Relaxed surfaces of Ce4PdO9 (Fmmm)

Miller indices refer to the conventional cell with roughly a = 5.5 Å, b = 16.4 Å, c = 16.6 Å. A slab's termination, or an adsorbate's site, needn't be the most stable one. Unless it was free, the lattice is the bulk crystal's, which may come from another functional.

A (133) slab with H2O added as an adsorbate (24 Ce, 2 H, 55 O and 6 Pd atoms), relaxed in r2SCAN with the first 28 atoms held:
87
Lattice="11.5931 0 0 -5.7923 10.1308 0 0 0 23.5835" pbc="T T F"
O 3.807 8.838 6.523
O -0.024 2.448 6.622
O 5.772 5.511 6.612
O 1.947 5.573 6.596
O -1.935 5.661 6.637
O -3.784 8.836 6.556
Pd 5.801 8.981 6.552
O 3.912 2.238 6.654
O 7.696 2.251 6.682
O -0.014 9.053 6.674
Ce 3.861 6.646 7.3
Ce 3.877 0.017 7.426
Ce 5.786 3.355 7.383
Ce 9.622 3.434 7.421
Ce 1.961 3.45 7.414
Ce -3.818 6.716 7.409
Ce -0.044 6.773 7.392
Ce 1.932 10.13 7.436
Pd -0.004 1.12 8.107
O 5.798 7.792 8.106
O 1.917 7.856 8.094
O 5.788 1.125 8.227
O 1.979 1.192 8.185
O 9.611 1.19 8.198
O 3.853 4.47 8.189
O 7.744 4.528 8.214
O -0.02 4.579 8.214
O -1.914 7.883 8.234
O 3.848 0.034 9.729
O 7.708 0.086 9.745
O -1.942 3.422 9.74
O 1.934 3.397 9.737
O 5.795 3.41 9.738
O 3.949 6.716 9.662
O -3.889 6.799 9.735
O -0.027 6.772 9.723
O -0.006 0.029 9.812
Pd 1.959 6.811 9.765
Ce 1.948 1.166 10.545
Ce 5.764 1.202 10.538
Ce 0.002 4.505 10.507
Ce 3.896 4.495 10.53
Ce 7.713 4.551 10.526
Ce 5.781 7.931 10.514
Ce 9.648 1.223 10.586
Ce -1.932 7.913 10.565
O -0.003 2.322 11.348
O 3.86 2.294 11.331
O 7.718 2.318 11.337
O 1.972 5.597 11.339
O -1.936 5.701 11.287
O 5.811 5.675 11.343
O -3.842 9.045 11.325
Pd 1.875 9.008 11.34
O -0.116 9.119 11.43
O 3.859 9.062 11.373
O 1.891 1.168 12.846
O 5.775 8 12.807
O 9.671 1.146 12.858
O 5.797 1.245 12.893
O 7.707 4.532 12.894
O 0.079 4.57 12.924
O 3.873 4.564 12.87
Pd -1.907 4.63 13.002
O -2.004 8.048 13.011
O 1.871 7.953 13.029
Ce -3.97 9.147 13.646
Ce 0.029 2.289 13.651
Ce 3.878 2.338 13.697
Ce 7.695 2.275 13.672
Ce 2.044 5.664 13.657
Ce 5.814 5.698 13.654
Ce 3.872 9.082 13.679
Ce -0.044 9.22 13.814
O 3.913 6.801 14.347
O -0.024 0.06 14.443
O 1.984 3.389 14.403
O 5.783 3.462 14.426
O 3.86 0.232 14.481
O 7.721 0.155 14.481
O 9.707 3.28 14.475
O 7.512 6.973 14.544
Pd -2.091 6.941 14.625
O -0.142 7.228 14.813
H 0.641 6.33 15.855
O 1.437 5.766 16.117
H 1.128 4.9 16.397

A (133) slab with H2O added as an adsorbate (24 Ce, 2 H, 55 O and 6 Pd atoms), relaxed in r2SCAN with the first 28 atoms held:
87
Lattice="11.5931 0 0 -5.7923 10.1308 0 0 0 23.5835" pbc="T T F"
O 3.807 8.838 6.523
O -0.024 2.448 6.622
O 5.772 5.511 6.612
O 1.947 5.573 6.596
O -1.935 5.661 6.637
O -3.784 8.836 6.556
Pd 5.801 8.981 6.552
O 3.912 2.238 6.654
O 7.696 2.251 6.682
O -0.014 9.053 6.674
Ce 3.861 6.646 7.3
Ce 3.877 0.017 7.426
Ce 5.786 3.355 7.383
Ce 9.622 3.434 7.421
Ce 1.961 3.45 7.414
Ce -3.818 6.716 7.409
Ce -0.044 6.773 7.392
Ce 1.932 10.13 7.436
Pd -0.004 1.12 8.107
O 5.798 7.792 8.106
O 1.917 7.856 8.094
O 5.788 1.125 8.227
O 1.979 1.192 8.185
O 9.611 1.19 8.198
O 3.853 4.47 8.189
O 7.744 4.528 8.214
O -0.02 4.579 8.214
O -1.914 7.883 8.234
O 3.847 0.033 9.737
O 7.725 0.11 9.722
O -1.941 3.402 9.736
O 1.933 3.404 9.741
O 5.788 3.415 9.738
O 3.937 6.727 9.677
O -0.039 6.764 9.725
O 7.701 6.793 9.738
O 0.004 0.025 9.801
Pd 1.946 6.818 9.771
Ce 1.954 1.154 10.54
Ce 5.76 1.202 10.525
Ce -0.001 4.488 10.496
Ce 7.693 4.545 10.524
Ce 5.788 7.935 10.518
Ce 9.659 1.239 10.597
Ce 3.885 4.507 10.553
Ce -1.926 7.909 10.579
O 0.022 2.285 11.345
O 3.859 2.31 11.332
O 7.698 2.304 11.34
O -1.949 5.643 11.27
O -3.855 9.028 11.326
Pd 1.921 9.044 11.311
O 1.934 5.619 11.361
O 5.801 5.679 11.351
O -0.068 9.111 11.389
O 3.905 9.125 11.39
O 1.935 1.163 12.847
O 5.762 7.958 12.834
O 5.769 1.215 12.87
O 9.674 1.233 12.925
O 0.046 4.509 12.888
O 7.671 4.51 12.897
O 3.855 4.592 12.88
O -1.939 8.037 12.939
Pd -1.937 4.592 12.966
O 1.952 7.996 12.978
Ce 0.113 2.259 13.64
Ce 1.925 5.756 13.641
Ce 7.611 2.246 13.654
Ce 3.867 2.334 13.687
Ce 5.79 5.732 13.656
Ce -3.883 9.083 13.661
Ce 3.907 9.101 13.704
Ce -0.033 9.154 13.765
O 0.007 0.061 14.42
O 1.933 3.385 14.4
O 5.754 3.408 14.41
O 3.869 6.825 14.408
O 3.876 0.172 14.46
O 7.686 0.152 14.466
O -3.988 6.986 14.478
O 0.094 6.989 14.547
O -1.927 3.399 14.63
Pd -1.937 6.84 14.56
H -1.922 4.151 15.323
O -1.94 5.551 16.071
H -1.093 5.689 16.51

A (133) slab with H2O added as an adsorbate (24 Ce, 2 H, 55 O and 6 Pd atoms), relaxed in r2SCAN with the first 28 atoms held:
87
Lattice="11.5931 0 0 -5.7923 10.1308 0 0 0 23.5835" pbc="T T F"
O 3.807 8.838 6.523
O -0.024 2.448 6.622
O 5.772 5.511 6.612
O 1.947 5.573 6.596
O -1.935 5.661 6.637
O -3.784 8.836 6.556
Pd 5.801 8.981 6.552
O 3.912 2.238 6.654
O 7.696 2.251 6.682
O -0.014 9.053 6.674
Ce 3.861 6.646 7.3
Ce 3.877 0.017 7.426
Ce 5.786 3.355 7.383
Ce 9.622 3.434 7.421
Ce 1.961 3.45 7.414
Ce -3.818 6.716 7.409
Ce -0.044 6.773 7.392
Ce 1.932 10.13 7.436
Pd -0.004 1.12 8.107
O 5.798 7.792 8.106
O 1.917 7.856 8.094
O 5.788 1.125 8.227
O 1.979 1.192 8.185
O 9.611 1.19 8.198
O 3.853 4.47 8.189
O 7.744 4.528 8.214
O -0.02 4.579 8.214
O -1.914 7.883 8.234
O 3.847 0.031 9.738
O 7.718 0.103 9.723
O -1.941 3.408 9.732
O 1.934 3.4 9.743
O 5.79 3.413 9.74
O 3.94 6.721 9.671
O -0.036 6.77 9.723
O 7.699 6.801 9.736
O 0.01 0.022 9.802
Pd 1.949 6.817 9.769
Ce 5.764 1.205 10.535
Ce -0.005 4.49 10.494
Ce 3.886 4.504 10.545
Ce 7.699 4.546 10.523
Ce 5.786 7.933 10.519
Ce 1.951 1.158 10.551
Ce 9.659 1.228 10.588
Ce -1.927 7.911 10.573
O 0.009 2.289 11.342
O 3.861 2.302 11.338
O 7.711 2.306 11.336
O -1.952 5.67 11.262
O 5.803 5.679 11.347
O -3.844 9.034 11.341
Pd 1.912 9.035 11.313
O 1.938 5.615 11.356
O -0.079 9.118 11.408
O 3.896 9.095 11.371
O 5.764 7.964 12.837
O 1.917 1.177 12.863
O 5.79 1.232 12.887
O 9.672 1.176 12.89
O 0.047 4.514 12.877
O 7.673 4.509 12.891
O 3.859 4.585 12.865
Pd -1.935 4.579 12.951
O 1.942 7.992 12.985
O -1.939 8.051 12.984
Ce 1.933 5.73 13.636
Ce 0.056 2.275 13.65
Ce 3.869 2.349 13.695
Ce 7.667 2.261 13.663
Ce 5.784 5.711 13.652
Ce -3.905 9.109 13.666
Ce 3.905 9.084 13.694
Ce -0.015 9.182 13.779
O -0.006 0.055 14.437
O 1.937 3.436 14.408
O 5.75 3.452 14.422
O 3.871 6.802 14.405
O 7.698 0.147 14.482
O 3.884 0.199 14.473
O 9.68 3.34 14.543
Pd -1.943 6.84 14.538
O -3.976 6.995 14.485
O 0.077 6.987 14.569
H -1.899 4.527 15.556
O -1.885 5.42 16.071
H -0.984 5.507 16.408

A (133) slab with NH3 added as an adsorbate (24 Ce, 3 H, 1 N, 54 O and 6 Pd atoms), relaxed in r2SCAN with the first 28 atoms held:
88
Lattice="11.5931 0 0 -5.7923 10.1308 0 0 0 23.5835" pbc="T T F"
O 3.807 8.838 6.523
O -0.024 2.448 6.622
O 5.772 5.511 6.612
O 1.947 5.573 6.596
O -1.935 5.661 6.637
O -3.784 8.836 6.556
Pd 5.801 8.981 6.552
O 3.912 2.238 6.654
O 7.696 2.251 6.682
O -0.014 9.053 6.674
Ce 3.861 6.646 7.3
Ce 3.877 0.017 7.426
Ce 5.786 3.355 7.383
Ce 9.622 3.434 7.421
Ce 1.961 3.45 7.414
Ce -3.818 6.716 7.409
Ce -0.044 6.773 7.392
Ce 1.932 10.13 7.436
Pd -0.004 1.12 8.107
O 5.798 7.792 8.106
O 1.917 7.856 8.094
O 5.788 1.125 8.227
O 1.979 1.192 8.185
O 9.611 1.19 8.198
O 3.853 4.47 8.189
O 7.744 4.528 8.214
O -0.02 4.579 8.214
O -1.914 7.883 8.234
O 3.849 0.025 9.738
O 7.719 0.093 9.727
O -1.94 3.417 9.737
O 1.928 3.403 9.744
O 5.797 3.416 9.742
O 3.939 6.718 9.668
O -3.89 6.803 9.736
O -0.037 6.773 9.722
O 0.014 0.023 9.802
Pd 1.948 6.819 9.77
Ce 5.77 1.206 10.537
Ce -0.009 4.493 10.496
Ce 3.887 4.504 10.537
Ce 7.706 4.552 10.524
Ce 5.78 7.936 10.529
Ce 1.951 1.162 10.55
Ce 9.661 1.212 10.592
Ce -1.925 7.912 10.56
O -0.005 2.292 11.347
O 3.861 2.299 11.319
O 7.727 2.31 11.34
O -1.95 5.689 11.279
O 5.805 5.689 11.346
O -3.848 9.037 11.349
Pd 1.927 9.033 11.328
O 3.907 9.076 11.35
O 1.936 5.621 11.36
O -0.067 9.124 11.419
O 3.866 4.568 12.839
O 9.668 1.115 12.897
O 1.926 1.194 12.851
O 5.784 1.253 12.879
O 0.045 4.524 12.884
O 7.675 4.527 12.897
O 5.763 7.966 12.88
Pd -1.935 4.595 12.978
O -1.934 8.049 12.971
O 1.975 8.018 13.026
Ce 1.938 5.713 13.64
Ce 0.04 2.283 13.657
Ce 7.684 2.27 13.669
Ce 3.865 2.36 13.684
Ce 5.777 5.688 13.653
Ce -3.9 9.135 13.669
Ce 3.923 9.079 13.748
Ce -0.004 9.209 13.78
O 1.959 3.456 14.407
O 5.742 3.48 14.435
O 3.87 6.718 14.427
O 0.052 0.094 14.458
O 3.873 0.199 14.474
O 7.636 0.195 14.533
O 9.677 3.267 14.468
Pd -1.935 6.87 14.535
O -3.942 7.017 14.546
O 0.062 7.011 14.567
N 3.845 9.103 16.386
H 3.002 9.613 16.626
H 3.794 8.175 16.789
H 4.646 9.586 16.776

A (133) slab with NH3 added as an adsorbate (24 Ce, 3 H, 1 N, 54 O and 6 Pd atoms), relaxed in r2SCAN with the first 28 atoms held:
88
Lattice="11.5931 0 0 -5.7923 10.1308 0 0 0 23.5835" pbc="T T F"
O 3.807 8.838 6.523
O -0.024 2.448 6.622
O 5.772 5.511 6.612
O 1.947 5.573 6.596
O -1.935 5.661 6.637
O -3.784 8.836 6.556
Pd 5.801 8.981 6.552
O 3.912 2.238 6.654
O 7.696 2.251 6.682
O -0.014 9.053 6.674
Ce 3.861 6.646 7.3
Ce 3.877 0.017 7.426
Ce 5.786 3.355 7.383
Ce 9.622 3.434 7.421
Ce 1.961 3.45 7.414
Ce -3.818 6.716 7.409
Ce -0.044 6.773 7.392
Ce 1.932 10.13 7.436
Pd -0.004 1.12 8.107
O 5.798 7.792 8.106
O 1.917 7.856 8.094
O 5.788 1.125 8.227
O 1.979 1.192 8.185
O 9.611 1.19 8.198
O 3.853 4.47 8.189
O 7.744 4.528 8.214
O -0.02 4.579 8.214
O -1.914 7.883 8.234
O 3.85 0.035 9.733
O 7.715 0.094 9.735
O -1.942 3.418 9.739
O 1.934 3.397 9.74
O 5.793 3.412 9.742
O 3.943 6.715 9.668
O -0.033 6.773 9.721
O 7.704 6.795 9.735
O 0.004 0.027 9.807
Pd 1.952 6.811 9.767
Ce 1.949 1.162 10.547
Ce 5.767 1.207 10.538
Ce 0.001 4.499 10.506
Ce 3.884 4.503 10.546
Ce 7.709 4.547 10.527
Ce 5.786 7.93 10.514
Ce 9.657 1.222 10.584
Ce -1.928 7.911 10.56
O 0.001 2.312 11.346
O 3.861 2.304 11.339
O 7.72 2.313 11.339
O 1.945 5.601 11.344
O -1.939 5.691 11.286
O 5.804 5.672 11.349
O -3.841 9.037 11.325
Pd 1.9 9.018 11.323
O -0.09 9.121 11.416
O 3.885 9.067 11.359
O 1.901 1.158 12.845
O 5.783 7.979 12.819
O 9.677 1.136 12.863
O 5.798 1.24 12.894
O 0.067 4.543 12.921
O 7.694 4.522 12.896
O 3.846 4.592 12.887
Pd -1.918 4.603 12.992
O 1.924 7.965 13.006
O -1.972 8.055 12.977
Ce 0.037 2.275 13.657
Ce 3.867 2.342 13.696
Ce 7.693 2.264 13.672
Ce 1.969 5.711 13.685
Ce 5.799 5.702 13.653
Ce -3.936 9.133 13.654
Ce 3.901 9.075 13.678
Ce -0.019 9.202 13.787
O 1.959 3.363 14.421
O 5.759 3.47 14.432
O 3.922 6.828 14.405
O -0.007 0.047 14.453
O 7.714 0.146 14.493
O 3.867 0.209 14.479
O 9.686 3.265 14.474
O 7.585 6.986 14.537
Pd -2.002 6.894 14.553
O -0.028 7.105 14.641
N 1.865 5.69 16.313
H 1.021 6.217 16.511
H 1.768 4.741 16.65
H 2.656 6.13 16.767

A (133) slab with NH3 added as an adsorbate (24 Ce, 3 H, 1 N, 54 O and 6 Pd atoms), relaxed in r2SCAN with the first 28 atoms held:
88
Lattice="11.5931 0 0 -5.7923 10.1308 0 0 0 23.5835" pbc="T T F"
O 3.807 8.838 6.523
O -0.024 2.448 6.622
O 5.772 5.511 6.612
O 1.947 5.573 6.596
O -1.935 5.661 6.637
O -3.784 8.836 6.556
Pd 5.801 8.981 6.552
O 3.912 2.238 6.654
O 7.696 2.251 6.682
O -0.014 9.053 6.674
Ce 3.861 6.646 7.3
Ce 3.877 0.017 7.426
Ce 5.786 3.355 7.383
Ce 9.622 3.434 7.421
Ce 1.961 3.45 7.414
Ce -3.818 6.716 7.409
Ce -0.044 6.773 7.392
Ce 1.932 10.13 7.436
Pd -0.004 1.12 8.107
O 5.798 7.792 8.106
O 1.917 7.856 8.094
O 5.788 1.125 8.227
O 1.979 1.192 8.185
O 9.611 1.19 8.198
O 3.853 4.47 8.189
O 7.744 4.528 8.214
O -0.02 4.579 8.214
O -1.914 7.883 8.234
O 3.849 0.032 9.737
O 7.719 0.104 9.725
O -1.943 3.416 9.736
O 1.934 3.4 9.742
O 5.793 3.409 9.742
O 3.936 6.718 9.669
O -3.883 6.808 9.734
O -0.038 6.774 9.721
O 0.013 0.022 9.801
Pd 1.945 6.813 9.77
Ce 5.767 1.206 10.536
Ce -0.009 4.483 10.504
Ce 3.889 4.505 10.536
Ce 7.706 4.551 10.523
Ce 5.789 7.931 10.514
Ce 1.941 1.17 10.562
Ce 9.669 1.226 10.592
Ce -1.921 7.915 10.558
O -0.001 2.297 11.33
O 3.855 2.297 11.341
O 7.726 2.312 11.343
O -1.94 5.683 11.277
O 5.812 5.683 11.324
Pd 1.914 9.033 11.313
O 1.925 5.605 11.357
O -3.841 9.053 11.351
O -0.076 9.126 11.411
O 3.9 9.08 11.36
O 3.889 4.602 12.836
O 5.778 7.943 12.832
O 9.69 1.141 12.895
O 1.888 1.2 12.9
O 5.796 1.24 12.891
O 0.037 4.494 12.918
O 7.666 4.536 12.887
Pd -1.948 4.594 12.981
O 1.945 7.987 12.987
O -1.935 8.05 12.971
Ce 1.946 5.714 13.641
Ce 5.785 5.702 13.642
Ce 0.023 2.281 13.725
Ce 7.685 2.262 13.667
Ce 3.876 2.366 13.692
Ce -3.915 9.127 13.665
Ce 3.908 9.064 13.687
Ce -0.001 9.197 13.784
O 2.021 3.518 14.417
O 5.745 3.47 14.433
O 3.877 6.792 14.416
O 7.698 0.14 14.499
O 3.88 0.203 14.478
O 9.608 3.289 14.485
Pd -1.94 6.868 14.532
O -3.948 7.007 14.535
O 5.788 10.119 14.463
O 0.053 7.009 14.575
N 0.088 2.383 16.379
H -0.749 2.883 16.657
H 0.901 2.908 16.682
H 0.093 1.478 16.832

A (133) slab with NH3 added as an adsorbate (24 Ce, 3 H, 1 N, 54 O and 6 Pd atoms), relaxed in r2SCAN with the first 28 atoms held:
88
Lattice="11.5931 0 0 -5.7923 10.1308 0 0 0 23.5835" pbc="T T F"
O 3.807 8.838 6.523
O -0.024 2.448 6.622
O 5.772 5.511 6.612
O 1.947 5.573 6.596
O -1.935 5.661 6.637
O -3.784 8.836 6.556
Pd 5.801 8.981 6.552
O 3.912 2.238 6.654
O 7.696 2.251 6.682
O -0.014 9.053 6.674
Ce 3.861 6.646 7.3
Ce 3.877 0.017 7.426
Ce 5.786 3.355 7.383
Ce 9.622 3.434 7.421
Ce 1.961 3.45 7.414
Ce -3.818 6.716 7.409
Ce -0.044 6.773 7.392
Ce 1.932 10.13 7.436
Pd -0.004 1.12 8.107
O 5.798 7.792 8.106
O 1.917 7.856 8.094
O 5.788 1.125 8.227
O 1.979 1.192 8.185
O 9.611 1.19 8.198
O 3.853 4.47 8.189
O 7.744 4.528 8.214
O -0.02 4.579 8.214
O -1.914 7.883 8.234
O 3.848 0.033 9.74
O 7.72 0.104 9.722
O -1.941 3.412 9.733
O 1.933 3.4 9.742
O 5.791 3.412 9.74
O 3.939 6.717 9.669
O -0.038 6.769 9.725
O 7.701 6.799 9.738
O 0.009 0.023 9.801
Pd 1.948 6.814 9.768
Ce 5.764 1.207 10.534
Ce -0.008 4.491 10.496
Ce 3.886 4.502 10.542
Ce 7.703 4.548 10.526
Ce 5.787 7.93 10.516
Ce 1.95 1.16 10.551
Ce 9.661 1.223 10.581
Ce -1.927 7.912 10.578
O 0.006 2.292 11.342
O 3.86 2.303 11.339
O 7.715 2.309 11.336
O -1.952 5.674 11.278
O 5.803 5.675 11.345
O -3.853 9.038 11.337
Pd 1.917 9.032 11.308
O 1.935 5.612 11.357
O -0.072 9.122 11.404
O 3.901 9.081 11.363
O 5.771 7.953 12.841
O 1.914 1.178 12.864
O 5.791 1.237 12.89
O 9.673 1.153 12.872
O 0.045 4.516 12.886
O 7.673 4.515 12.899
O 3.86 4.587 12.862
Pd -1.936 4.583 12.97
O 1.949 7.987 12.98
O -1.945 8.058 12.964
Ce 0.043 2.273 13.649
Ce 1.933 5.726 13.637
Ce 5.776 5.703 13.648
Ce 7.682 2.252 13.656
Ce 3.867 2.352 13.696
Ce -3.902 9.113 13.662
Ce 3.906 9.079 13.687
Ce -0.017 9.18 13.768
O -0.009 0.051 14.442
O 1.947 3.443 14.413
O 5.746 3.466 14.438
O 3.869 6.793 14.414
O 7.708 0.144 14.483
O 3.878 0.2 14.476
O 9.678 3.283 14.517
O -3.983 7.013 14.548
Pd -1.948 6.876 14.57
O 0.08 7.018 14.572
H -1.929 4.648 15.768
N -1.941 5.601 16.175
H -2.768 5.723 16.748
H -1.11 5.742 16.737

A (133) slab (24 Ce, 54 O and 6 Pd atoms), relaxed in r2SCAN with the first 28 atoms held:
84
Lattice="11.5931 0 0 -5.7923 10.1308 0 0 0 23.5835" pbc="T T F"
O 3.807 8.838 6.523
O -0.024 2.448 6.622
O 5.772 5.511 6.612
O 1.947 5.573 6.596
O -1.935 5.661 6.637
O -3.784 8.836 6.556
Pd 5.801 8.981 6.552
O 3.912 2.238 6.654
O 7.696 2.251 6.682
O -0.014 9.053 6.674
Ce 3.861 6.646 7.3
Ce 3.877 0.017 7.426
Ce 5.786 3.355 7.383
Ce 9.622 3.434 7.421
Ce 1.961 3.45 7.414
Ce -3.818 6.716 7.409
Ce -0.044 6.773 7.392
Ce 1.932 10.13 7.436
Pd -0.004 1.12 8.107
O 5.798 7.792 8.106
O 1.917 7.856 8.094
O 5.788 1.125 8.227
O 1.979 1.192 8.185
O 9.611 1.19 8.198
O 3.853 4.47 8.189
O 7.744 4.528 8.214
O -0.02 4.579 8.214
O -1.914 7.883 8.234
O 3.847 0.031 9.736
O 7.718 0.101 9.724
O -1.941 3.415 9.736
O 1.932 3.4 9.743
O 5.792 3.412 9.742
O 3.94 6.716 9.669
O -0.036 6.771 9.721
O 7.702 6.802 9.734
O 0.011 0.023 9.804
Pd 1.949 6.813 9.768
Ce 5.767 1.207 10.538
Ce -0.007 4.492 10.497
Ce 3.886 4.502 10.542
Ce 7.703 4.549 10.526
Ce 5.786 7.93 10.521
Ce 1.949 1.161 10.555
Ce 9.66 1.22 10.584
Ce -1.927 7.911 10.56
O 0.001 2.298 11.344
O 3.861 2.299 11.339
O 7.719 2.312 11.338
O -1.952 5.688 11.277
O 5.804 5.678 11.344
O -3.844 9.038 11.345
Pd 1.911 9.029 11.312
O 1.936 5.61 11.356
O -0.08 9.125 11.411
O 3.896 9.071 11.359
O 5.773 7.956 12.845
O 9.673 1.134 12.865
O 1.906 1.18 12.866
O 5.799 1.24 12.895
O 0.043 4.524 12.886
O 7.674 4.52 12.897
O 3.862 4.587 12.855
Pd -1.937 4.594 12.976
O -1.94 8.047 12.971
O 1.942 7.985 12.986
Ce 1.933 5.713 13.642
Ce 0.032 2.278 13.659
Ce 7.692 2.26 13.667
Ce 3.867 2.356 13.697
Ce 5.776 5.694 13.653
Ce -3.915 9.126 13.669
Ce 3.903 9.072 13.69
Ce -0.003 9.194 13.78
O -0.01 0.049 14.443
O 1.956 3.453 14.398
O 5.738 3.474 14.425
O 3.87 6.787 14.405
O 7.709 0.139 14.484
O 3.876 0.196 14.466
O 9.676 3.263 14.46
Pd -1.944 6.868 14.532
O -3.951 7.006 14.527
O 0.049 7.013 14.562
